Relaxed structures: Fm-3m Li2S(110) on Cc Cu2GeSe3(010)

2 cells of Li2S(110) on 1 of Cu2GeSe3(010), with [1-12] along [100]; the film is strained by −1.7% and −2.6% in the plane and +1.0% along its normal. The learned potential PET-MAD placed the film on the substrate, for up to three pairs of terminations. DFT then relaxed up to 6 Å on each side of the interface, with the rest of the substrate held and the rest of the film rigid, and the same atoms of each slab alone.

The interface (16 Cu, 8 Ge, 36 Li, 18 S and 24 Se atoms), relaxed in r2SCAN+rVV10:
102
Lattice="6.7544 0 0 2.2289 6.4211 0 0 0 53.76" pbc="T T F"
Se 4.342 0.842 6.891
Se 2.066 3.983 6.986
Ge 4.053 3.005 7.656
Cu 8.474 6.187 7.784
Cu 3.401 0.118 8.985
Se 1.08 0.874 9.13
Cu 7.79 3.293 9.062
Se 5.524 4.112 9.094
Ge 6.646 0.155 11.031
Se 4.372 0.816 11.071
Cu 4.47 3.204 11.057
Se 2.186 4.075 11.056
Cu 3.364 0 13.068
Se 1.094 0.86 13.06
Ge 7.739 3.352 13.085
Se 5.472 4.036 13.059
Cu 6.667 0.034 14.975
Se 4.432 0.865 15.015
Cu 4.404 3.244 15.042
Se 2.169 4.075 15.002
Ge 3.247 0.141 16.932
Cu 7.855 3.211 16.949
Se 0.981 0.826 16.958
Se 5.585 4.07 16.957
Cu 6.741 0 18.96
Se 4.471 0.86 18.952
Ge 4.362 3.352 18.977
Se 2.095 4.036 18.951
Cu 3.29 0.034 20.866
Se 1.054 0.865 20.906
Cu 7.782 3.244 20.934
Se 5.546 4.075 20.894
Ge 6.624 0.141 22.823
Se 4.358 0.826 22.85
Cu 4.478 3.211 22.84
Se 2.208 4.07 22.848
Se 1.098 0.868 24.834
Se 5.483 4.05 24.808
Cu 3.363 0.009 24.854
Ge 7.742 3.363 24.881
Cu 6.635 0.009 26.702
Cu 4.387 3.236 26.738
Se 4.439 0.88 26.792
Se 2.177 4.067 26.801
Ge 5.471 6.415 28.622
Se 1.017 0.845 28.663
Se 5.518 4.039 28.695
Cu 7.842 3.293 28.802
Li 4.164 3.178 30.623
Li 8.763 6.233 30.602
S 4.182 0.669 30.689
Li 1.912 1.576 30.887
S 1.946 3.896 30.884
Li 6.508 4.644 30.901
S 0.789 0.665 32.803
Li 5.317 1.486 32.807
S 5.288 3.867 32.812
Li 3.028 4.677 32.828
Li 5.262 6.266 32.802
Li 7.565 3.082 32.856
S 4.175 0.664 34.805
Li 1.908 1.464 34.835
Li 4.178 3.078 34.837
Li 6.402 4.672 34.837
Li 8.671 6.287 34.834
S 1.916 3.877 34.858
S 0.799 0.665 36.862
Li 5.289 1.464 36.863
Li 7.556 3.077 36.862
S 5.291 3.876 36.862
Li 3.026 4.675 36.863
Li 5.294 6.287 36.862
S 4.176 0.665 38.884
Li 1.911 1.464 38.884
Li 4.179 3.077 38.884
S 1.913 3.876 38.884
Li 6.403 4.675 38.884
Li 8.671 6.287 38.884
S 0.799 0.665 40.906
Li 5.289 1.464 40.906
Li 7.556 3.077 40.906
S 5.291 3.876 40.906
Li 3.026 4.675 40.906
Li 5.294 6.287 40.906
S 4.177 0.664 42.9
Li 1.914 1.464 42.915
Li 4.178 3.075 42.915
S 1.914 3.874 42.9
Li 6.406 4.675 42.915
Li 8.669 6.285 42.915
Li 5.274 1.45 44.926
Li 7.569 3.084 44.924
Li 3.011 4.661 44.926
Li 5.306 6.295 44.924
S 0.8 0.663 44.958
S 5.291 3.874 44.958
S 4.177 0.662 46.929
Li 2.018 1.542 46.855
Li 4.069 2.993 46.852
S 1.914 3.872 46.929
Li 6.509 4.752 46.855
Li 8.56 6.203 46.852

The strained slab of Fm-3m Li2S(110) alone (36 Li and 18 S atoms), relaxed in r2SCAN+rVV10:
54
Lattice="6.7544 0 0 2.2289 6.4211 0 0 0 30.24" pbc="T T F"
S 4.177 0.661 7.075
Li 2.017 1.54 7.149
S 1.914 3.871 7.075
Li 6.508 4.751 7.149
Li 4.068 2.992 7.152
Li 8.559 6.202 7.152
S 0.799 0.662 9.046
S 5.291 3.873 9.046
Li 5.275 1.45 9.079
Li 7.57 3.084 9.08
Li 3.012 4.661 9.079
Li 5.307 6.295 9.08
S 4.176 0.663 11.104
Li 1.912 1.464 11.089
Li 4.177 3.073 11.089
S 1.913 3.874 11.104
Li 6.404 4.674 11.089
Li 8.668 6.284 11.089
S 0.798 0.664 13.098
Li 5.288 1.463 13.098
Li 7.556 3.076 13.098
S 5.29 3.875 13.098
Li 3.025 4.674 13.098
Li 5.293 6.287 13.098
S 4.175 0.664 15.12
Li 1.911 1.463 15.12
Li 4.178 3.076 15.12
S 1.913 3.875 15.12
Li 6.402 4.674 15.12
Li 8.67 6.287 15.12
S 0.798 0.664 17.142
Li 5.288 1.463 17.142
Li 7.556 3.076 17.142
S 5.29 3.875 17.142
Li 3.025 4.674 17.142
Li 5.293 6.287 17.142
S 4.176 0.663 19.136
S 1.913 3.874 19.136
Li 1.913 1.463 19.151
Li 4.177 3.074 19.151
Li 6.405 4.674 19.151
Li 8.669 6.285 19.151
S 0.799 0.662 21.194
Li 5.273 1.449 21.162
Li 7.568 3.084 21.16
S 5.29 3.873 21.194
Li 3.01 4.66 21.162
Li 5.306 6.294 21.16
Li 2.017 1.541 23.091
Li 4.068 2.992 23.088
Li 6.508 4.751 23.091
Li 8.559 6.202 23.088
S 4.176 0.661 23.165
S 1.913 3.872 23.165
